Relaxed point defects in Li2Pt3 (P4332)

Each is one defect in a periodic cell, named by the atoms that it adds and removes. Nearby atoms may have rearranged, and its site needn't be the most stable one. Unless it was free, the lattice is the bulk crystal's, which may come from another functional.

One interstitial B atom (BLi32Pt48), relaxed in r2SCAN with the lattice free:
81
Lattice="-6.4463 -6.4783 -6.4783 -6.4783 -6.4463 6.4783 -6.4783 6.4783 -6.4463" pbc="T T T"
Pt -10.485 -1.964 -10.023
Pt -13.699 -1.277 -9.365
Li -12.526 -3.622 -9.291
Pt -11.636 0.349 -8.873
Pt -16.505 -4.031 -8.415
Pt -10.018 -4.039 -8.397
Pt -10.009 2.424 -8.406
Li -11.69 -1.989 -7.686
Pt -9.346 -0.808 -7.734
Pt -14.206 -2.881 -7.265
Pt -7.737 -2.931 -7.288
Pt -7.736 3.589 -7.265
Li -6.866 -0.389 -6.869
Pt -12.136 -4.483 -6.763
Li -13.314 -0.365 -6.845
Pt -15.356 -5.18 -6.116
Pt -8.877 -5.204 -6.124
Li -10.086 -2.852 -6.072
Pt -8.901 1.316 -6.125
Pt -10.983 -6.813 -5.688
Pt -10.976 -0.311 -5.657
Pt -17.455 -6.784 -5.608
Li -8.481 -1.226 -5.254
Li -8.438 -7.701 -5.231
Pt -6.154 -2.535 -5.179
Pt -12.602 -2.374 -5.166
Pt -6.127 4.025 -5.16
Pt -13.256 -5.688 -4.512
Pt -6.772 -5.64 -4.515
Li -10.944 -4.47 -4.457
Pt -6.791 0.92 -4.542
Li -17.381 -4.44 -4.435
Pt -14.853 -3.578 -4.045
Pt -8.447 -3.601 -4.042
B -5.654 -0.808 -4.042
Pt -8.457 2.95 -4.007
Pt -10.534 -8.409 -3.572
Li -15.776 -6.072 -3.6
Li -9.317 -6.097 -3.627
Pt -10.487 -1.925 -3.569
Li -9.318 0.422 -3.617
Pt -3.926 -1.945 -3.542
Pt -13.747 -7.751 -2.886
Li -12.548 -3.591 -2.853
Pt -7.382 -1.307 -2.905
Pt -13.778 -1.249 -2.892
Li -6.072 -3.635 -2.83
Pt -11.659 -6.136 -2.396
Pt -11.663 0.348 -2.444
Pt -5.154 0.33 -2.314
Li -14.162 -5.21 -1.995
Li -7.698 -5.239 -2.012
Pt -10.051 -4.031 -1.96
Li -7.715 1.253 -1.981
Pt -9.33 -7.289 -1.321
Li -11.707 -8.483 -1.228
Li -11.717 -1.964 -1.227
Li -5.236 -2.02 -1.215
Pt -9.412 -0.772 -1.24
Pt -2.861 -0.808 -1.249
Pt -7.777 -2.89 -0.796
Pt -12.097 -11.011 -0.366
Pt -12.132 -4.461 -0.357
Pt -5.654 -4.499 -0.35
Li -6.884 -0.382 -0.378
Li -13.321 -0.36 -0.347
Pt -8.886 -5.171 0.313
Li -10.072 -9.315 0.375
Li -10.103 -2.822 0.392
Li -3.61 -2.837 0.39
Pt -10.995 -6.754 0.708
Li -8.468 -7.679 1.207
Pt -6.151 -2.423 1.28
Li -8.489 -1.218 1.254
Pt -6.81 -5.639 1.939
Li -4.472 -4.451 1.994
Li -10.92 -4.427 2.018
Pt -8.44 -3.562 2.436
Li -9.305 -6.042 2.854
Li -6.097 -3.61 3.618
Li -7.701 -5.224 4.48
